Relaxed surfaces of Fe2O3 (R-3c)

Miller indices refer to the conventional cell with roughly a = 5.0 Å, c = 13.7 Å. A slab's termination, or an adsorbate's site, needn't be the most stable one. Unless it was free, the lattice is the bulk crystal's, which may come from another functional.

A (01-12) slab with O added as an adsorbate (Fe8O13), relaxed in r2SCAN+U with the first 6 atoms held:
21
Lattice="5.0481 0 0 0 5.4414 0 0 0 20.0874" pbc="T T F"
O 3.337 1.184 5.888
O 4.24 3.905 5.885
Fe 4.879 2.145 6.298
Fe 2.699 4.863 6.296
O 0.993 0.609 6.844
O 1.532 3.328 6.845
Fe 2.447 1.828 7.665
Fe 0.088 4.542 7.686
O 4.238 2.537 8.143
O 3.334 5.242 8.122
O 1.713 1.654 9.479
O 0.798 4.456 9.481
Fe 4.981 2.4 9.929
Fe 2.565 5.16 9.853
O 3.981 0.917 10.68
O 3.483 3.674 10.737
Fe 2.392 2.175 11.319
Fe 0.019 4.773 11.407
O 0.776 3.005 11.651
O 1.924 0.382 12.007
O 0.767 0.245 12.846

A (01-12) slab with O2H added as an adsorbate (Fe8HO14, net moment 1 μB), relaxed in r2SCAN+U with the first 6 atoms held:
23
Lattice="5.0481 0 0 0 5.4414 0 0 0 20.0874" pbc="T T F"
O 3.337 1.184 5.888
O 4.24 3.905 5.885
Fe 4.879 2.145 6.298
Fe 2.699 4.863 6.296
O 0.993 0.609 6.844
O 1.532 3.328 6.845
Fe 2.45 1.824 7.655
Fe 0.08 4.549 7.679
O 4.24 2.53 8.139
O 3.325 5.242 8.14
O 1.721 1.686 9.449
O 0.795 4.44 9.466
Fe 4.987 2.43 9.918
Fe 2.561 5.147 9.904
O 4.037 0.931 10.707
O 3.505 3.654 10.739
Fe 2.38 2.123 11.27
Fe 0.061 4.81 11.399
O 0.816 3.036 11.671
O 1.731 0.335 11.775
H 1.5 0.186 13.082
O 4.79 5.105 13.444
O 0.879 0.009 14.001

A (01-12) slab with O2H added as an adsorbate (Fe8HO14, net moment 3 μB), relaxed in r2SCAN+U with the first 6 atoms held:
23
Lattice="5.0481 0 0 0 5.4414 0 0 0 20.0874" pbc="T T F"
O 3.337 1.184 5.888
O 4.24 3.905 5.885
Fe 4.879 2.145 6.298
Fe 2.699 4.863 6.296
O 0.993 0.609 6.844
O 1.532 3.328 6.845
Fe 2.453 1.822 7.648
Fe 0.072 4.551 7.679
O 4.246 2.524 8.139
O 3.319 5.243 8.143
O 1.756 1.727 9.448
O 0.79 4.424 9.467
Fe 5.002 2.418 9.904
Fe 2.556 5.124 9.919
O 4.059 0.902 10.732
O 3.559 3.66 10.758
Fe 2.387 2.102 11.285
Fe 0.096 4.79 11.388
O 1.628 0.308 11.642
O 0.823 3.095 11.667
O 4.532 5.064 13.073
H 1.016 0.026 14.056
O 0.398 4.716 14.059

A (01-12) slab with O2H added as an adsorbate (Fe8HO14, net moment 1 μB), relaxed in r2SCAN+U with the first 6 atoms held:
23
Lattice="5.0481 0 0 0 5.4414 0 0 0 20.0874" pbc="T T F"
O 3.337 1.184 5.888
O 4.24 3.905 5.885
Fe 4.879 2.145 6.298
Fe 2.699 4.863 6.296
O 0.993 0.609 6.844
O 1.532 3.328 6.845
Fe 2.447 1.826 7.655
Fe 0.082 4.547 7.688
O 4.235 2.527 8.142
O 3.326 5.253 8.13
O 1.712 1.658 9.484
O 0.796 4.422 9.459
Fe 4.981 2.454 9.927
Fe 2.528 5.163 9.858
O 4.008 0.952 10.743
O 3.479 3.671 10.694
Fe 2.393 2.18 11.271
Fe 5.005 4.791 11.578
O 0.808 3.047 11.689
O 1.685 0.334 11.857
H 2.19 5.391 12.599
O 3.921 4.866 13.194
O 4.784 4.96 14.165

A (01-12) slab with O2H added as an adsorbate (Fe8HO14, net moment 1 μB), relaxed in r2SCAN+U with the first 6 atoms held:
23
Lattice="5.0481 0 0 0 5.4414 0 0 0 20.0874" pbc="T T F"
O 3.337 1.184 5.888
O 4.24 3.905 5.885
Fe 4.879 2.145 6.298
Fe 2.699 4.863 6.296
O 0.993 0.609 6.844
O 1.532 3.328 6.845
Fe 2.449 1.825 7.653
Fe 0.079 4.548 7.686
O 4.238 2.522 8.143
O 3.325 5.257 8.132
O 1.715 1.665 9.476
O 0.791 4.411 9.456
Fe 4.987 2.47 9.93
Fe 2.514 5.154 9.858
O 3.481 3.669 10.669
O 4.031 0.959 10.787
Fe 2.398 2.186 11.25
Fe 4.974 4.801 11.63
O 0.827 3.071 11.703
O 1.716 0.331 11.78
H 2.213 5.369 12.51
O 3.733 4.569 13.302
O 4.782 5.276 13.636

A (01-12) slab with O2H added as an adsorbate (Fe8HO14, net moment 3 μB), relaxed in r2SCAN+U with the first 6 atoms held:
23
Lattice="5.0481 0 0 0 5.4414 0 0 0 20.0874" pbc="T T F"
O 3.337 1.184 5.888
O 4.24 3.905 5.885
Fe 4.879 2.145 6.298
Fe 2.699 4.863 6.296
O 0.993 0.609 6.844
O 1.532 3.328 6.845
Fe 2.453 1.821 7.649
Fe 0.072 4.551 7.677
O 4.245 2.524 8.139
O 3.32 5.244 8.144
O 1.756 1.727 9.45
O 0.791 4.424 9.465
Fe 5.001 2.421 9.904
Fe 2.555 5.127 9.92
O 4.062 0.9 10.733
O 3.559 3.662 10.761
Fe 2.385 2.104 11.289
Fe 0.095 4.789 11.387
O 1.632 0.31 11.647
O 0.825 3.099 11.667
O 4.55 5.059 13.082
H 1.118 5.435 13.923
O 0.453 4.732 14.037
